Relaxed point defects in SnNb8O21 (P2/c)

Each is one defect in a periodic cell, named by the atoms that it adds and removes. Nearby atoms may have rearranged, and its site needn't be the most stable one. Unless it was free, the lattice is the bulk crystal's, which may come from another functional.

One interstitial Nb atom (Nb65O168Sn8, charge +5), loosely relaxed in r2SCAN:
241
Lattice="-0.3398 0 11.1555 -0.1699 -9.7872 5.5777 27.1644 0 -0.1131" pbc="T T T"
O 14.816 -0.369 0.421
Nb 16.483 -1.172 0.971
O 4.881 -0.261 1.223
O 22.236 -0.276 1.47
O 3.595 -2.789 1.775
O 8.698 -2.069 1.832
Nb 10.745 -1.255 1.838
O 25.765 -2.162 2.106
O 12.327 -0.363 2.179
O 20.894 -2.886 2.266
O 15.912 -2.215 2.395
O 24.52 -4.53 2.665
Nb 4.36 -1.243 2.667
Nb 22.593 -3.635 2.787
O 2.46 -0.341 2.829
O 19.542 -5.15 3.083
O 11.104 -2.716 3.071
O 19.545 -0.259 3.083
O 14.736 -4.502 3.199
O 6.094 -1.964 3.19
O 1.243 -2.702 3.382
O 9.763 -5.254 3.525
O 9.747 -0.371 3.548
Nb 25.296 -6.081 3.563
O 18.274 -2.779 3.603
Nb 7.804 -1.243 3.624
Nb 25.265 -1.194 3.555
O 23.399 -2.081 3.702
Nb 16.404 -3.701 3.763
O 4.733 -4.625 4.054
O 27.004 -0.426 4.103
Sn 13.612 -6.061 4.157
O -0.121 -5.353 4.213
Sn 13.596 -1.148 4.182
O 22.154 -4.611 4.261
Nb 19.107 -6.149 4.543
Nb 19.105 -1.255 4.543
O 8.592 -7.714 4.581
O 3.552 -6.99 4.59
Nb 10.621 -3.79 4.565
O 8.594 -2.828 4.566
O 3.524 -2.05 4.553
Nb 1.556 -6.093 4.673
O 17.18 -5.231 4.688
Nb 1.517 -1.138 4.654
O 17.182 -0.339 4.691
O 25.689 -7.619 4.897
O 25.687 -2.723 4.896
O 12.243 -4.556 4.974
O 20.804 -6.893 5.053
O 7.316 -5.222 5.127
O 20.8 -1.999 5.058
O 15.825 -7.558 5.181
O 15.821 -2.664 5.184
O 7.375 -0.365 5.19
Nb 4.181 -8.614 5.443
O 24.43 -5.254 5.449
Nb 4.21 -3.57 5.446
O 24.424 -0.361 5.456
O 2.374 -9.434 5.616
Nb 22.505 -6.149 5.578
O 2.395 -4.534 5.626
Nb 22.5 -1.25 5.584
O 10.902 -7.096 5.815
O 10.933 -2.219 5.843
O 19.457 -9.522 5.872
O 19.455 -4.626 5.875
O 6.051 -7.81 5.967
O 14.647 -5.275 5.995
O 6.026 -2.979 5.985
O 14.651 -0.372 5.994
O 1.173 -7.066 6.185
O 1.165 -2.165 6.156
Nb 25.193 -8.595 6.347
O 9.617 -4.521 6.301
Nb 25.184 -3.697 6.345
Nb 7.854 -3.365 6.336
O 9.7 -9.465 6.352
Nb 7.915 -8.772 6.437
O 18.188 -7 6.39
O 18.185 -2.106 6.394
O 23.318 -7.696 6.493
O 23.314 -2.803 6.49
Nb 16.316 -6.071 6.551
Nb 6.403 -6.011 6.593
Nb 16.319 -1.175 6.553
O 4.666 -5.285 6.792
O 4.677 -0.352 6.818
O 26.931 -9.326 6.904
O 26.928 -4.452 6.879
Sn 13.481 -8.619 6.958
O 22.065 -5.167 7.047
Sn 13.491 -3.74 6.966
O 22.063 -0.274 7.054
O 8.256 -6.951 7.243
Nb 19.02 -8.523 7.329
Nb 10.487 -6.059 7.315
Nb 19.02 -3.627 7.335
Nb 10.568 -1.14 7.331
O 3.451 -7.698 7.395
Nb 1.429 -3.692 7.418
O 3.456 -2.865 7.365
O 8.52 -2.008 7.43
O 17.099 -9.437 7.477
Nb 1.432 -8.583 7.495
O 17.091 -4.543 7.48
O 25.599 -7.054 7.685
O 12.095 -5.268 7.723
O 25.6 -2.169 7.687
O 12.183 -0.348 7.743
O 20.719 -7.778 7.842
O 7.289 -4.628 7.761
O 20.717 -2.886 7.847
O 7.265 -9.467 7.996
O 15.744 -7.11 7.975
O 15.733 -2.222 7.97
O 24.34 -9.422 8.239
O 24.335 -4.529 8.238
Nb 4.2 -1.354 8.316
Nb 22.414 -8.531 8.363
O 2.27 -5.252 8.419
Nb 22.417 -3.633 8.374
O 2.309 -0.389 8.403
Nb 3.961 -6.254 8.549
O 10.719 -7.572 8.575
O 5.943 -6.702 8.582
O 10.863 -2.664 8.615
O 19.371 -5.153 8.66
O 19.372 -0.259 8.661
O 14.565 -9.402 8.78
O 14.539 -4.514 8.786
O 5.962 -1.998 8.757
O 1.056 -2.737 8.944
O 1.073 -7.586 8.993
Nb 25.085 -6.092 9.134
O 9.499 -5.23 9.098
Nb 25.115 -1.191 9.139
O 9.574 -0.326 9.134
O 18.104 -7.675 9.182
O 18.096 -2.781 9.184
Nb 16.226 -8.598 9.339
O 23.221 -6.978 9.281
Nb 16.214 -3.71 9.334
O 23.229 -2.083 9.281
Nb 7.663 -1.269 9.274
Nb 7.736 -6.116 9.379
O 4.569 -9.491 9.6
O 4.586 -4.583 9.579
O 26.801 -5.318 9.714
O 26.857 -0.456 9.672
O 21.977 -9.507 9.838
Sn 13.388 -6.049 9.766
O 21.977 -4.616 9.841
Sn 13.409 -1.136 9.756
Nb 10.427 -8.634 10.12
Nb 18.934 -6.153 10.119
Nb 10.425 -3.671 10.132
O 3.355 -2.086 10.145
Nb 18.934 -1.263 10.119
O 8.389 -7.696 10.185
O 3.354 -6.987 10.228
O 8.422 -2.78 10.193
Nb 1.359 -1.224 10.238
Nb 1.285 -6.051 10.334
O 17.007 -5.233 10.263
O 17.011 -0.34 10.268
O 12.067 -9.391 10.506
O 25.51 -7.622 10.473
O 12.021 -4.529 10.524
O 25.509 -2.724 10.476
O 20.629 -6.895 10.636
O 20.632 -2.003 10.633
O 7.08 -0.305 10.745
O 15.648 -7.562 10.763
O 7.141 -5.163 10.775
O 15.654 -2.667 10.761
O 24.248 -5.255 11.037
O 24.26 -0.361 11.03
Nb 4.133 -3.635 11.08
O 2.195 -9.419 11.203
Nb 4.149 -8.654 11.159
Nb 22.332 -6.156 11.166
O 2.202 -4.542 11.202
Nb 22.336 -1.264 11.156
O 10.793 -7.086 11.368
O 19.285 -4.626 11.45
O 10.808 -2.208 11.417
O 19.289 -9.519 11.452
O 5.862 -7.825 11.533
O 14.47 -5.277 11.563
O 5.845 -2.904 11.577
O 0.975 -2.181 11.742
O 0.94 -7.065 11.8
O 9.499 -9.425 11.896
Nb 25.037 -8.602 11.929
O 9.463 -4.541 11.898
Nb 25.037 -3.711 11.927
Nb 7.553 -8.618 12.017
O 18.015 -7 11.97
O 18.018 -2.104 11.97
O 23.148 -7.699 12.071
Nb 16.15 -6.067 12.124
Nb 7.567 -3.599 12.092
O 23.149 -2.806 12.071
O 4.488 -5.179 12.386
O 26.769 -9.34 12.475
Sn 13.353 -8.603 12.537
O 26.777 -4.432 12.47
Sn 13.349 -3.724 12.535
O 21.892 -5.172 12.634
Nb 18.859 -8.519 12.912
O 8.357 -6.999 12.941
Nb 10.393 -6.028 12.857
Nb 18.854 -3.625 12.908
O 3.267 -7.718 12.957
O 16.929 -9.437 13.057
Nb 1.3 -8.642 13.07
O 16.926 -4.541 13.051
Nb 1.302 -3.712 13.061
O 25.429 -7.059 13.264
O 12.006 -5.246 13.308
O 20.556 -7.78 13.424
O 7.102 -9.488 13.544
O 15.574 -7.106 13.549
O 7.119 -4.587 13.557
O 24.175 -9.425 13.819
Nb 4.015 -6.161 13.846
Nb 22.259 -8.523 13.952
O 2.137 -5.256 13.998
O 10.743 -7.562 14.145
O 14.4 -9.395 14.355
O 5.79 -6.852 14.362
O 0.917 -7.636 14.562
Nb 7.578 -6.295 14.617
O 17.938 -7.672 14.758
Nb 16.066 -8.599 14.916
O 23.068 -6.975 14.86
O 4.415 -9.514 15.145
O 21.815 -9.507 15.419
Nb 10.299 -8.582 15.633
O 11.912 -9.377 16.108

One interstitial Nb atom (Nb65O168Sn8, charge +4, atomic moments summing to 0.9 μB), loosely relaxed in r2SCAN:
241
Lattice="-0.3398 0 11.1555 -0.1699 -9.7872 5.5777 27.1644 0 -0.1131" pbc="T T T"
O 14.814 -0.371 0.423
Nb 16.48 -1.173 0.97
O 4.882 -0.263 1.214
O 22.231 -0.277 1.471
O 3.597 -2.789 1.773
O 8.709 -2.072 1.842
Nb 10.745 -1.257 1.84
O 25.758 -2.166 2.109
O 12.33 -0.366 2.195
O 20.891 -2.889 2.266
O 15.912 -2.212 2.398
O 24.517 -4.531 2.665
Nb 4.358 -1.241 2.662
Nb 22.596 -3.631 2.791
O 2.463 -0.339 2.808
O 19.538 -5.151 3.083
O 11.11 -2.718 3.075
O 19.541 -0.26 3.083
O 14.728 -4.504 3.202
O 6.092 -1.959 3.199
O 1.241 -2.701 3.371
Nb 7.883 -6.25 3.544
O 9.76 -5.254 3.548
Nb 25.301 -6.08 3.568
O 18.273 -2.781 3.605
Nb 7.8 -1.24 3.648
Nb 25.278 -1.187 3.561
O 9.756 -0.374 3.56
O 23.393 -2.081 3.703
Nb 16.396 -3.704 3.759
O 4.733 -4.606 4.025
Sn 13.587 -6.058 4.148
O 27.006 -0.429 4.088
O -0.122 -5.355 4.206
Sn 13.588 -1.147 4.178
O 22.151 -4.611 4.26
Nb 19.105 -6.15 4.544
O 3.51 -2.035 4.547
Nb 19.103 -1.257 4.543
O 8.61 -7.725 4.585
O 3.56 -6.983 4.592
Nb 10.616 -3.787 4.567
O 8.595 -2.834 4.58
Nb 1.568 -6.08 4.675
O 17.177 -5.232 4.687
Nb 1.529 -1.144 4.67
O 17.179 -0.34 4.69
O 25.68 -7.616 4.899
O 25.675 -2.721 4.896
O 12.242 -4.554 4.989
O 20.801 -6.892 5.053
O 20.797 -1.998 5.058
O 15.828 -7.563 5.185
O 7.284 -5.25 5.173
O 15.824 -2.666 5.185
O 7.392 -0.331 5.189
Nb 4.176 -8.625 5.43
O 24.427 -5.253 5.449
Nb 4.241 -3.559 5.431
O 24.423 -0.361 5.455
O 2.375 -9.437 5.589
Nb 22.506 -6.15 5.578
O 2.392 -4.525 5.605
Nb 22.502 -1.254 5.584
O 10.922 -7.106 5.813
O 10.938 -2.221 5.846
O 19.454 -9.52 5.871
O 19.451 -4.625 5.875
O 6.066 -7.835 5.959
O 14.644 -5.276 5.996
O 6.038 -2.935 5.968
O 14.65 -0.372 5.997
O 1.147 -2.168 6.143
O 1.169 -7.068 6.17
O 9.627 -4.535 6.307
Nb 25.191 -3.699 6.35
Nb 7.84 -3.408 6.347
O 9.717 -9.473 6.356
Nb 7.932 -8.77 6.434
Nb 25.194 -8.597 6.351
O 18.188 -6.998 6.391
O 18.186 -2.105 6.395
O 23.309 -7.697 6.492
Nb 16.311 -6.07 6.548
O 23.308 -2.804 6.491
Nb 16.316 -1.175 6.55
Nb 6.347 -6.078 6.713
O 4.644 -5.157 6.794
O 4.664 -0.318 6.794
O 26.923 -9.335 6.885
Sn 13.469 -8.625 6.946
O 26.928 -4.449 6.864
O 22.063 -5.169 7.047
Sn 13.474 -3.748 6.962
O 22.062 -0.275 7.053
Nb 19.019 -8.521 7.331
O 8.309 -6.964 7.259
Nb 10.49 -6.074 7.303
Nb 19.02 -3.626 7.337
O 3.43 -2.83 7.339
Nb 10.558 -1.141 7.329
O 3.432 -7.711 7.368
Nb 1.447 -3.717 7.428
O 8.528 -2.038 7.428
O 17.097 -9.436 7.477
Nb 1.43 -8.589 7.488
O 17.09 -4.542 7.479
O 25.589 -7.06 7.687
O 12.104 -5.28 7.734
O 25.59 -2.171 7.689
O 20.717 -7.78 7.843
O 7.288 -4.632 7.789
O 20.716 -2.889 7.847
O 12.181 -0.355 7.753
O 7.284 -9.48 7.988
O 15.746 -7.107 7.977
O 15.737 -2.219 7.973
O 24.334 -9.423 8.238
O 24.335 -4.531 8.238
Nb 4.194 -1.317 8.268
Nb 22.418 -8.526 8.37
O 2.243 -5.245 8.413
Nb 22.421 -3.634 8.375
O 2.306 -0.379 8.394
Nb 4.012 -6.242 8.451
O 10.738 -7.579 8.587
O 10.88 -2.669 8.62
O 5.997 -6.747 8.651
O 19.368 -5.153 8.661
O 5.95 -2.005 8.75
O 19.369 -0.26 8.661
O 14.563 -9.402 8.782
O 14.538 -4.514 8.789
O 1.046 -2.73 8.93
O 1.05 -7.598 8.974
Nb 25.104 -6.086 9.142
O 9.531 -5.229 9.103
Nb 25.116 -1.19 9.145
O 9.577 -0.34 9.132
O 18.105 -7.676 9.183
O 18.098 -2.783 9.184
Nb 16.222 -8.598 9.336
O 23.218 -6.977 9.283
Nb 16.211 -3.71 9.332
O 23.224 -2.084 9.281
Nb 7.645 -1.292 9.261
Nb 7.777 -6.115 9.401
O 4.571 -9.478 9.582
O 4.59 -4.602 9.583
O 26.817 -5.329 9.693
Sn 13.396 -1.135 9.748
O 26.853 -0.453 9.665
O 21.974 -9.506 9.84
Sn 13.374 -6.045 9.756
O 21.977 -4.615 9.841
Nb 10.429 -8.64 10.124
Nb 18.933 -6.154 10.121
Nb 10.429 -3.666 10.132
O 3.352 -2.087 10.13
Nb 18.933 -1.263 10.12
O 8.421 -7.695 10.219
O 3.31 -6.982 10.203
O 8.432 -2.793 10.196
Nb 1.36 -1.233 10.221
Nb 1.326 -6.053 10.315
O 17.004 -5.234 10.263
O 17.008 -0.341 10.267
O 12.073 -9.394 10.527
O 25.501 -7.62 10.476
O 12.029 -4.525 10.54
O 25.505 -2.722 10.479
O 20.628 -6.893 10.636
O 20.629 -2.001 10.633
O 7.109 -0.323 10.745
O 15.652 -7.565 10.766
O 7.158 -5.162 10.786
O 15.659 -2.671 10.764
O 24.25 -5.255 11.035
O 24.253 -0.361 11.028
Nb 4.137 -8.582 11.103
Nb 4.13 -3.63 11.055
O 2.199 -9.416 11.194
Nb 22.336 -6.157 11.166
O 2.209 -4.533 11.196
Nb 22.335 -1.263 11.16
O 10.801 -7.088 11.382
O 10.819 -2.207 11.423
O 19.285 -9.518 11.451
O 5.865 -7.818 11.538
O 19.281 -4.625 11.45
O 14.465 -5.281 11.568
O 5.85 -2.906 11.578
O 0.977 -2.178 11.733
O 0.943 -7.059 11.783
O 9.503 -9.428 11.911
Nb 25.04 -8.604 11.934
O 9.47 -4.542 11.906
Nb 25.04 -3.711 11.933
O 18.015 -6.998 11.971
O 18.018 -2.102 11.972
Nb 7.557 -8.58 12.052
O 23.144 -7.7 12.073
Nb 16.144 -6.066 12.121
Nb 7.566 -3.591 12.096
O 23.144 -2.806 12.071
O 4.492 -5.176 12.379
O 26.769 -9.336 12.465
Sn 13.337 -8.608 12.533
O 26.776 -4.43 12.463
Sn 13.321 -3.738 12.532
O 21.893 -5.171 12.631
Nb 18.856 -8.518 12.912
O 3.263 -7.709 12.946
Nb 10.368 -6.037 12.863
Nb 18.852 -3.623 12.91
O 8.359 -6.996 12.982
O 16.927 -9.436 13.056
Nb 1.305 -8.625 13.059
O 16.922 -4.54 13.051
Nb 1.308 -3.708 13.057
O 25.423 -7.062 13.268
O 11.988 -5.252 13.331
O 20.553 -7.781 13.423
O 7.106 -9.507 13.547
O 15.577 -7.104 13.552
O 7.13 -4.594 13.561
O 24.172 -9.426 13.819
Nb 4.021 -6.155 13.836
Nb 22.259 -8.521 13.953
O 2.137 -5.256 13.987
O 10.755 -7.572 14.151
O 14.397 -9.395 14.358
O 5.788 -6.863 14.354
O 0.924 -7.629 14.551
O 17.937 -7.674 14.76
Nb 16.061 -8.599 14.914
O 23.062 -6.976 14.86
O 4.422 -9.511 15.13
O 21.811 -9.507 15.418
Nb 10.29 -8.596 15.623
O 11.911 -9.385 16.118

One interstitial Sn atom (Nb64O168Sn9, charge +4), loosely relaxed in r2SCAN:
241
Lattice="-0.3398 0 11.1555 -0.1699 -9.7872 5.5777 27.1644 0 -0.1131" pbc="T T T"
O 14.813 -0.37 0.423
Nb 16.476 -1.173 0.968
O 4.86 -0.282 1.228
O 22.238 -0.277 1.467
O 3.59 -2.803 1.786
O 8.71 -2.067 1.835
Nb 10.741 -1.258 1.833
O 25.763 -2.166 2.103
O 12.325 -0.363 2.19
O 20.893 -2.89 2.265
O 15.91 -2.213 2.397
O 24.52 -4.532 2.661
Nb 4.369 -1.262 2.685
Nb 22.597 -3.634 2.786
O 2.463 -0.351 2.83
O 19.539 -5.151 3.083
O 11.11 -2.708 3.076
O 19.543 -0.26 3.084
O 14.729 -4.503 3.199
O 6.104 -1.973 3.199
O 1.232 -2.711 3.381
Nb 7.888 -6.247 3.536
O 9.769 -5.248 3.539
Nb 25.301 -6.082 3.562
O 18.273 -2.781 3.604
Nb 25.281 -1.192 3.557
O 9.752 -0.367 3.555
O 23.399 -2.083 3.699
Nb 7.809 -1.237 3.657
Nb 16.394 -3.702 3.759
Sn 13.584 -6.053 4.143
O 4.742 -4.639 4.051
O 27.016 -0.434 4.089
O -0.123 -5.36 4.208
Sn 13.575 -1.14 4.174
O 22.154 -4.614 4.257
Nb 19.104 -6.15 4.544
Nb 19.102 -1.257 4.543
O 8.602 -7.719 4.579
O 3.541 -6.999 4.589
Nb 10.616 -3.784 4.569
O 8.611 -2.818 4.578
O 3.511 -2.074 4.563
Nb 1.563 -6.089 4.682
O 17.177 -5.231 4.687
Nb 1.54 -1.14 4.654
O 17.179 -0.34 4.69
O 25.686 -7.621 4.895
O 25.684 -2.724 4.893
O 12.245 -4.547 4.986
O 20.802 -6.892 5.052
O 7.348 -5.19 5.11
O 20.8 -1.998 5.056
O 15.826 -7.562 5.184
O 15.819 -2.666 5.184
O 7.388 -0.332 5.193
Nb 4.219 -8.605 5.449
O 24.429 -5.256 5.444
O 24.428 -0.363 5.45
Nb 4.231 -3.606 5.464
O 2.374 -9.434 5.621
Nb 22.507 -6.152 5.575
O 2.369 -4.529 5.619
Nb 22.504 -1.253 5.577
O 10.909 -7.095 5.815
O 10.955 -2.207 5.844
O 19.455 -9.522 5.872
O 6.055 -7.859 5.918
O 19.453 -4.626 5.875
O 14.643 -5.277 5.996
O 6.026 -2.952 5.968
O 14.645 -0.373 5.997
O 1.169 -7.07 6.183
O 1.142 -2.15 6.157
Nb 25.201 -8.599 6.348
O 9.641 -4.514 6.312
Nb 25.185 -3.7 6.344
O 9.703 -9.466 6.352
Nb 7.908 -8.795 6.428
O 18.188 -7 6.391
Nb 7.84 -3.375 6.359
O 18.184 -2.106 6.394
O 23.316 -7.698 6.491
Nb 16.308 -6.07 6.546
O 23.311 -2.805 6.488
Nb 16.31 -1.175 6.549
Sn 6.444 -6.067 6.655
O 4.64 -5.241 6.801
O 4.668 -0.328 6.811
O 26.934 -9.328 6.896
Sn 13.462 -8.624 6.944
O 26.921 -4.451 6.875
O 22.066 -5.168 7.043
Sn 13.47 -3.751 6.96
O 22.065 -0.276 7.048
Nb 19.018 -8.522 7.33
O 8.3 -6.96 7.251
Nb 10.484 -6.062 7.31
Nb 19.018 -3.627 7.336
Nb 10.563 -1.136 7.324
O 3.45 -7.706 7.388
Nb 1.417 -3.663 7.416
O 3.434 -2.849 7.359
O 8.535 -2.001 7.423
O 17.097 -9.437 7.477
Nb 1.447 -8.596 7.488
O 17.089 -4.543 7.479
O 25.596 -7.058 7.682
O 12.099 -5.277 7.739
O 25.597 -2.17 7.684
O 20.72 -7.782 7.841
O 7.311 -4.585 7.793
O 20.716 -2.889 7.846
O 12.181 -0.347 7.761
O 7.271 -9.483 7.988
O 15.744 -7.108 7.976
O 15.733 -2.221 7.972
O 24.343 -9.425 8.236
O 24.336 -4.532 8.235
Nb 4.196 -1.332 8.292
Nb 22.42 -8.529 8.361
O 2.264 -5.239 8.399
Nb 22.42 -3.632 8.372
O 2.304 -0.387 8.4
Nb 3.958 -6.206 8.481
O 10.733 -7.575 8.582
O 5.947 -6.706 8.614
O 10.87 -2.664 8.616
O 19.369 -5.154 8.661
O 5.956 -2.004 8.748
O 19.37 -0.261 8.662
O 14.561 -9.401 8.782
O 14.538 -4.517 8.789
O 1.049 -2.729 8.946
O 1.08 -7.591 8.979
Nb 25.099 -6.089 9.135
O 9.51 -5.233 9.109
Nb 25.125 -1.19 9.141
O 9.576 -0.33 9.138
O 18.105 -7.676 9.183
O 18.097 -2.783 9.184
Nb 16.218 -8.599 9.334
O 23.223 -6.979 9.278
Nb 16.208 -3.711 9.331
O 23.228 -2.085 9.279
Nb 7.655 -1.283 9.253
Nb 7.731 -6.108 9.393
O 4.572 -9.503 9.601
O 4.577 -4.583 9.598
O 26.815 -5.329 9.702
Sn 13.388 -1.129 9.746
O 26.859 -0.46 9.669
O 21.979 -9.507 9.834
Sn 13.37 -6.045 9.753
O 21.977 -4.617 9.837
Nb 10.421 -8.631 10.119
Nb 18.932 -6.155 10.12
Nb 10.423 -3.674 10.123
O 3.345 -2.086 10.144
Nb 18.933 -1.264 10.12
O 8.403 -7.689 10.197
O 3.357 -6.977 10.197
O 8.429 -2.786 10.187
Nb 1.308 -6.062 10.329
O 17.004 -5.234 10.263
Nb 1.374 -1.212 10.257
O 17.009 -0.341 10.267
O 12.066 -9.386 10.523
O 25.508 -7.623 10.47
O 12.027 -4.524 10.534
O 25.508 -2.727 10.473
O 20.629 -6.894 10.634
O 20.632 -2.001 10.632
O 7.088 -0.332 10.743
O 15.648 -7.565 10.765
O 7.144 -5.158 10.788
O 15.654 -2.671 10.763
O 24.251 -5.256 11.031
O 24.262 -0.362 11.027
Nb 4.146 -8.611 11.127
Nb 4.128 -3.624 11.083
O 2.199 -9.418 11.195
Nb 22.336 -6.158 11.162
O 2.202 -4.545 11.199
Nb 22.339 -1.265 11.154
O 10.797 -7.082 11.374
O 10.812 -2.208 11.418
O 19.287 -9.52 11.452
O 5.863 -7.819 11.539
O 19.283 -4.627 11.45
O 14.465 -5.281 11.567
O 5.845 -2.896 11.582
O 0.973 -2.185 11.744
O 0.941 -7.067 11.791
O 9.501 -9.419 11.908
Nb 25.043 -8.605 11.928
O 9.469 -4.535 11.901
Nb 25.042 -3.713 11.927
O 18.015 -7.001 11.97
O 18.018 -2.105 11.971
Nb 7.566 -8.568 12.053
O 23.146 -7.701 12.069
Nb 16.142 -6.067 12.12
Nb 7.569 -3.587 12.09
O 23.147 -2.807 12.068
O 4.488 -5.178 12.389
O 26.769 -9.339 12.466
Sn 13.332 -8.609 12.529
O 26.773 -4.438 12.465
Sn 13.319 -3.738 12.526
O 21.894 -5.173 12.629
Nb 18.856 -8.519 12.912
O 3.26 -7.717 12.948
Nb 10.367 -6.033 12.858
Nb 18.852 -3.625 12.909
O 8.37 -6.989 12.961
O 16.927 -9.439 13.056
Nb 1.304 -8.638 13.072
O 16.923 -4.541 13.051
Nb 1.304 -3.719 13.067
O 25.426 -7.062 13.261
O 11.99 -5.251 13.327
O 20.555 -7.784 13.422
O 7.104 -9.489 13.549
O 7.132 -4.594 13.543
O 15.574 -7.105 13.551
O 24.176 -9.427 13.815
Nb 4.02 -6.165 13.843
Nb 22.262 -8.524 13.948
O 2.134 -5.262 13.997
O 10.753 -7.566 14.15
O 5.79 -6.864 14.349
O 14.396 -9.395 14.358
O 0.91 -7.637 14.556
O 17.937 -7.673 14.759
Nb 16.059 -8.6 14.913
O 23.065 -6.978 14.858
O 4.408 -9.53 15.147
O 21.816 -9.509 15.415
Nb 10.291 -8.586 15.627
O 11.91 -9.375 16.122
